Relaxed structures from a DFT study of these cases:
- a Si dangling bond (backed by three Si, a centre of the Pb family) with added S near the interface of Si4O5N2 on Si(001)
- a Si dangling bond (backed by three Si, a centre of the Pb family) near the interface of Si4O5N2 on Si(001)

They can include metastable forms and reference structures, such as a clean host or a free molecule. Learned potentials proposed many of the starting structures, and made any amorphous part.

A periodic cell (H5N22O54SSi154, charge -1), relaxed in HSE06:
236
Lattice="11.5491 0 0 0 11.5491 0 -0.5436 -0.5228 28.8671" pbc="T T T"
O 10.91 7.273 0.159
O 0.391 11.343 0.322
O 3.301 11.31 0.34
Si 10.299 11.407 0.522
Si 2.195 3.557 0.645
Si 9.298 3.825 0.565
O 5.149 6.025 0.605
Si 4.943 11.245 0.626
Si 4.574 7.534 0.671
Si 5.176 3.285 0.814
Si 9.471 7.438 0.997
Si 2.276 7.576 1.034
Si 1.845 11.343 1.132
Si 9.569 1.781 1.823
O 5.557 8.068 1.853
Si 5.466 5.228 2.041
Si 1.802 5.512 2.033
Si 9.561 9.564 1.972
Si 5.484 1.458 2.125
Si 1.847 1.825 2.229
Si 9.382 5.504 2.221
Si 5.538 9.66 2.292
Si 1.821 9.415 2.389
Si 7.585 1.712 3.259
Si 11.365 1.852 3.412
Si 11.407 5.545 3.426
Si 7.394 5.589 3.415
Si 7.623 9.641 3.393
Si 3.653 5.553 3.515
Si 11.344 9.443 3.523
Si 3.705 1.718 3.63
Si 3.695 9.56 3.745
Si 7.505 3.636 4.733
Si 7.507 7.596 4.702
Si 7.591 -0.073 4.816
Si 11.365 7.483 4.812
Si 11.374 11.441 4.781
Si 3.711 3.676 4.918
Si 11.39 3.692 4.858
Si 3.708 7.506 4.878
Si 3.651 11.443 5.054
Si 9.417 7.517 6.131
Si 9.489 -0.113 6.186
Si 1.757 3.672 6.235
Si 5.657 3.662 6.218
Si 9.426 3.685 6.155
Si 1.744 7.521 6.187
Si 5.653 7.546 6.185
Si 5.669 11.419 6.221
Si 1.676 11.427 6.253
Si 9.437 5.611 7.53
Si 1.721 9.465 7.53
Si 5.634 9.473 7.549
Si 9.461 9.468 7.496
Si 1.736 1.771 7.612
Si 5.641 1.758 7.595
Si 9.47 1.783 7.567
Si 1.76 5.615 7.576
Si 5.666 5.617 7.552
Si 3.693 1.744 8.92
Si 7.556 1.752 8.94
Si 3.714 5.622 8.911
Si 7.56 5.614 8.94
Si 11.368 5.616 8.921
Si 3.662 9.486 8.862
Si 7.562 9.483 8.897
Si 11.369 9.473 8.896
Si 11.378 1.769 8.958
Si 3.678 7.587 10.243
Si -0.159 -0.175 10.306
Si 3.676 -0.18 10.277
Si 7.549 -0.168 10.311
Si -0.156 3.685 10.295
Si 3.702 3.669 10.258
Si 7.542 3.672 10.276
Si -0.152 7.573 10.261
Si 7.574 7.572 10.256
Si 5.59 -0.178 11.644
Si 9.457 3.638 11.621
Si 1.791 3.654 11.636
Si 5.616 3.669 11.625
Si 1.764 7.545 11.646
Si 5.625 7.636 11.562
Si 9.493 7.607 11.626
Si 1.778 -0.187 11.678
Si 9.476 -0.155 11.683
Si 9.505 5.614 12.837
Si 5.549 5.69 12.822
Si 1.779 1.741 13.044
Si 5.572 1.735 13.005
Si 1.789 5.583 12.967
Si 9.465 1.758 13.066
Si 1.831 9.446 13.069
Si 5.668 9.482 13.057
Si 9.487 9.498 13.078
Si 7.526 5.758 14.016
Si -0.19 5.468 14.247
Si 3.732 5.63 14.306
Si 7.489 1.702 14.377
Si -0.143 1.752 14.438
Si 3.688 1.773 14.44
Si -0.115 9.469 14.416
Si 3.78 9.394 14.456
Si 7.581 9.597 14.498
Si 7.319 3.847 15.265
Si -0.123 7.4 15.526
Si 7.528 7.516 15.573
Si -0.122 -0.159 15.834
Si 3.797 -0.206 15.768
Si -0.246 3.656 15.837
Si 3.569 3.755 15.774
Si 3.739 7.446 15.835
Si 7.637 -0.053 16.048
Si 9.062 3.854 16.724
Si 5.597 4.408 16.773
Si 9.483 7.067 16.769
Si 5.771 6.763 16.929
Si 1.682 6.904 16.916
Si 1.874 0.012 17.044
Si 1.692 4.439 17.094
Si 5.6 -0.101 17.323
N 9.278 5.416 17.409
Si 9.696 -0.044 17.468
S 2.801 1.894 17.482
O 8.3 2.738 17.731
O 1.397 7.869 18.224
O 5.341 10.08 18.25
O 6.028 3.896 18.307
N 5.706 1.275 18.415
N 9.744 7.618 18.409
O 9.494 10.209 18.426
O 10.197 1.103 18.55
O 6.283 6.96 18.483
Si 6.906 2.554 18.572
O 1.818 4.109 18.709
Si 9.663 5.997 18.952
Si 1.839 -0.075 19.371
Si 9.376 8.931 19.408
O 11.066 5.425 19.501
O 3.411 8.64 19.627
Si 4.41 9.926 19.601
N 3.54 -0.142 19.675
Si 4.438 1.355 19.672
Si 1.801 8.357 19.704
N 1.007 1.496 19.925
Si 7.115 7.077 19.87
Si 10.845 1.307 20.043
Si 1.87 3.084 20
N 7.785 8.677 20
O 7.422 2.317 20.077
N 8.446 5.933 20.129
N 1.177 9.966 20.087
N 3.434 2.566 20.539
O 1.328 7.071 20.671
O 7.53 -0.296 20.824
Si 0.414 5.674 20.831
O 10.348 9.018 20.755
O 10.598 -0.026 20.914
O 10.111 2.465 20.915
H 6.114 6.869 20.92
O 5.407 9.683 20.852
O 1.241 4.253 21.075
Si 7.008 9.747 21.073
Si 6.991 1.201 21.191
Si -0.118 10.174 21.184
N 5.318 1.206 21.251
Si 8.988 5.647 21.729
Si 3.855 1.642 22.01
N 10.713 5.894 22.04
H 2.854 0.573 22.067
O 8.615 4.155 22.222
Si 9.198 2.654 22.258
O 7.915 1.673 22.441
O 8.062 6.672 22.578
O 7.329 9.261 22.603
O 0.501 10.354 22.688
Si 7.212 7.816 23.316
O 5.621 7.446 23.373
O 3.963 2.035 23.606
O 10.099 2.414 23.574
H 1.261 4.775 23.695
Si 10.934 6.169 23.718
O 10.78 7.749 24.096
Si 0.991 10.891 24.157
H 7.072 4.38 24.344
N 0.834 5.461 24.303
O 3.216 8.09 24.349
O 2.494 -0.054 24.353
O 9.632 5.54 24.471
O 0.031 0.548 24.629
Si 4.697 7.518 24.694
Si 3.582 1.047 24.87
Si 10.46 1.657 24.943
N 7.808 7.751 24.925
N 0.871 9.489 25.136
N 7.103 4.955 25.173
Si 8.369 6.097 25.314
O 4.895 0.257 25.409
O 4.603 6.035 25.379
Si 10.901 8.756 25.361
Si 2.182 8.496 25.55
O 9.776 9.904 25.473
O 9.202 0.911 25.64
N 5.361 8.622 25.834
Si 1.332 5.542 25.949
O 10.99 2.774 25.974
Si 7.042 8.832 26.042
N 7.258 10.552 26.039
O 3.046 1.964 26.096
Si 5.732 5.151 26.169
O 1.796 7.067 26.212
Si 8.886 11.008 26.271
O 2.464 4.469 26.382
Si 5.905 -0.084 26.644
O 10.89 7.913 26.737
O 2.941 9.359 26.673
N 5.092 3.683 26.795
N 8.864 6.17 26.939
Si 3.398 3.289 26.991
N -0.009 5.247 26.998
Si 4.438 9.098 27.185
O 6.452 1.297 27.292
Si -0.411 3.609 27.338
O 6.295 6.03 27.425
Si 10.454 6.506 27.42
O 7.438 8.381 27.558
Si 6.062 2.751 27.923
Si 7.625 6.8 27.944
N 5.081 10.54 27.882
O 9.207 10.998 27.866
O 0.7 2.838 28.21
O 4.37 7.898 28.247
O 9.869 3.584 28.304
O 7.418 3.414 28.497
H 1.216 7.282 28.543
N 3.179 2.986 28.709

A periodic cell (H5N22O54SSi154, net moment 1 μB), relaxed in HSE06:
236
Lattice="11.5491 0 0 0 11.5491 0 -0.5436 -0.5228 28.8671" pbc="T T T"
O 10.908 7.253 0.151
O 0.392 11.341 0.323
O 3.301 11.309 0.341
Si 10.3 11.4 0.515
Si 9.295 3.813 0.578
O 5.159 6.011 0.618
Si 4.937 11.22 0.648
Si 2.199 3.556 0.673
Si 4.569 7.513 0.685
Si 5.191 3.28 0.84
Si 9.469 7.42 0.99
Si 2.268 7.572 1.033
Si 1.844 11.342 1.132
Si 9.561 1.771 1.823
O 5.536 8.053 1.878
Si 1.788 5.515 2.037
Si 9.55 9.556 1.956
Si 5.479 1.443 2.136
Si 5.47 5.225 2.06
Si 1.841 1.82 2.239
Si 9.371 5.498 2.228
Si 5.52 9.645 2.312
Si 1.814 9.413 2.386
Si 7.578 1.715 3.26
Si 11.355 1.857 3.411
Si 7.39 5.599 3.424
Si 11.396 5.551 3.426
Si 7.616 9.644 3.386
Si 3.641 5.556 3.513
Si 11.331 9.447 3.512
Si 3.697 1.72 3.634
Si 3.675 9.562 3.755
Si 7.493 3.644 4.731
Si 7.495 7.607 4.699
Si 7.579 -0.069 4.809
Si 11.35 7.491 4.804
Si 11.36 11.447 4.771
Si 3.693 3.684 4.914
Si 11.375 3.701 4.856
Si 3.689 7.507 4.876
Si 3.634 11.45 5.054
Si 9.403 7.532 6.122
Si 1.657 -0.108 6.245
Si 9.476 -0.097 6.175
Si 1.74 3.687 6.231
Si 5.638 3.679 6.206
Si 9.41 3.705 6.152
Si 1.726 7.532 6.18
Si 5.636 7.557 6.172
Si 5.655 11.431 6.21
Si 5.643 5.633 7.54
Si 9.415 5.635 7.527
Si 1.702 9.479 7.516
Si 5.612 9.485 7.528
Si 9.446 9.486 7.475
Si 1.715 1.788 7.602
Si 5.618 1.777 7.575
Si 9.451 1.802 7.552
Si 1.737 5.633 7.572
Si 3.644 9.507 8.842
Si 3.673 1.767 8.902
Si 7.531 1.783 8.914
Si 11.355 1.795 8.943
Si 3.693 5.648 8.902
Si 7.53 5.643 8.931
Si 11.345 5.646 8.914
Si 7.543 9.502 8.862
Si 11.348 9.498 8.875
Si 3.682 3.693 10.242
Si -0.184 7.611 10.249
Si 3.654 7.618 10.232
Si 7.537 7.609 10.238
Si -0.188 -0.151 10.28
Si 3.655 -0.158 10.251
Si 7.518 -0.146 10.256
Si -0.184 3.712 10.278
Si 7.52 3.699 10.257
Si 1.754 -0.158 11.643
Si 5.578 -0.148 11.603
Si 9.427 -0.138 11.625
Si 1.765 3.689 11.611
Si 5.597 3.707 11.607
Si 9.432 3.661 11.605
Si 1.736 7.601 11.628
Si 9.452 7.632 11.6
Si 5.595 7.708 11.559
Si 9.482 5.642 12.816
Si 5.561 5.748 12.781
Si 1.751 5.63 12.925
Si 1.741 1.768 13.003
Si 5.583 1.753 12.962
Si 9.421 1.754 13.014
Si 9.406 9.532 13.026
Si 1.791 9.501 13.063
Si 5.617 9.563 13.072
Si 7.516 5.797 14.013
Si -0.212 5.491 14.226
Si 3.718 5.791 14.215
Si 3.684 1.818 14.346
Si -0.203 9.497 14.335
Si -0.194 1.689 14.369
Si 7.473 1.722 14.364
Si 3.723 9.551 14.491
Si 7.538 9.644 14.503
Si 7.308 3.871 15.24
Si 3.681 3.859 15.511
Si -0.203 7.462 15.461
Si 7.507 7.556 15.571
Si 11.203 3.583 15.719
Si -0.184 -0.202 15.814
Si 3.712 -0.018 15.831
Si 3.758 7.573 15.821
Si 7.6 -0.005 16.066
Si 9.024 3.851 16.718
Si 1.71 4.14 16.749
Si 5.605 4.444 16.755
Si 9.457 7.08 16.76
Si 1.645 7.233 16.835
Si 5.765 6.798 16.93
Si 1.745 -0.099 17.055
Si 5.55 -0.021 17.34
O 1.605 5.67 17.313
N 9.27 5.416 17.377
Si 9.676 -0.046 17.489
O 8.284 2.74 17.748
O 1.343 8.131 18.155
O 5.315 10.106 18.189
S 2.757 3.146 18.292
O 6.029 3.919 18.287
N 9.766 7.598 18.402
O 9.495 10.193 18.43
N 5.653 1.315 18.5
O 6.282 6.964 18.483
O 10.232 1.081 18.58
Si 6.892 2.579 18.604
Si 9.671 5.971 18.923
Si 1.84 -0.075 19.407
O 11.071 5.361 19.448
Si 9.398 8.908 19.408
N 3.554 -0.12 19.648
O 3.407 8.654 19.6
Si 4.418 9.926 19.555
Si 1.79 8.41 19.675
Si 4.537 1.291 19.88
Si 7.13 7.05 19.867
N 7.809 8.643 19.996
Si 10.837 1.261 20.093
N 1.012 1.391 20.076
O 7.429 2.31 20.101
N 8.463 5.899 20.109
N 1.186 9.996 20.126
Si 1.955 2.873 20.222
O 1.325 7.063 20.554
O 10.383 8.987 20.747
O 7.613 -0.335 20.792
Si 0.423 5.668 20.757
O 5.435 9.696 20.787
N 3.468 2.374 20.852
O 10.163 2.469 20.935
O 1.317 4.257 20.896
H 6.129 6.836 20.915
O 10.538 -0.061 20.96
Si 7.035 9.725 21.054
Si 7.105 1.152 21.217
Si -0.124 10.167 21.22
N 5.443 1.094 21.378
Si 9.011 5.629 21.713
N 10.757 5.855 22.005
Si 3.986 1.417 22.22
O 8.638 4.14 22.22
H 3.179 0.196 22.253
Si 9.264 2.659 22.29
O 8.026 1.624 22.454
O 8.089 6.672 22.544
O 7.316 9.242 22.588
O 0.505 10.342 22.715
Si 7.221 7.793 23.308
O 5.633 7.416 23.371
O 10.166 2.441 23.602
H 1.29 4.751 23.713
Si 10.957 6.145 23.701
O 3.995 1.946 23.752
O 10.795 7.727 24.062
Si 0.98 10.856 24.204
H 7.062 4.363 24.319
N 0.848 5.438 24.306
O 2.472 -0.094 24.449
O 9.641 5.523 24.435
O 3.225 8.06 24.358
O 0.021 0.519 24.649
Si 4.708 7.484 24.698
N 7.825 7.722 24.912
Si 3.569 0.968 25.009
Si 10.465 1.639 24.967
N 7.109 4.922 25.158
N 0.872 9.443 25.154
Si 8.379 6.061 25.302
Si 10.898 8.716 25.349
O 4.61 5.995 25.368
O 4.884 0.169 25.492
O 9.783 9.877 25.458
O 9.185 0.885 25.61
Si 2.195 8.463 25.566
N 5.375 8.581 25.843
O 10.986 2.733 26.019
Si 1.342 5.511 25.961
Si 7.055 8.795 26.041
N 7.269 10.516 26.053
O 3.037 1.902 26.211
Si 5.738 5.112 26.163
O 1.812 7.033 26.226
Si 8.895 10.982 26.262
O 2.471 4.427 26.376
Si 5.929 -0.134 26.702
O 10.881 7.864 26.713
O 2.959 9.331 26.681
N 5.098 3.647 26.8
N 8.868 6.119 26.927
Si 3.403 3.27 27.035
N 0.001 5.216 27.003
Si 4.455 9.059 27.199
O 6.461 1.26 27.329
Si -0.398 3.584 27.37
O 6.3 5.994 27.415
Si 10.454 6.467 27.418
O 7.461 8.338 27.549
Si 6.07 2.726 27.939
Si 7.632 6.755 27.936
N 5.106 10.484 27.924
O 9.227 10.994 27.851
O 0.723 2.819 28.228
O 9.892 3.583 28.348
O 4.379 7.855 28.252
O 7.434 3.397 28.483
H 1.209 7.283 28.543
N 3.19 3.004 28.751
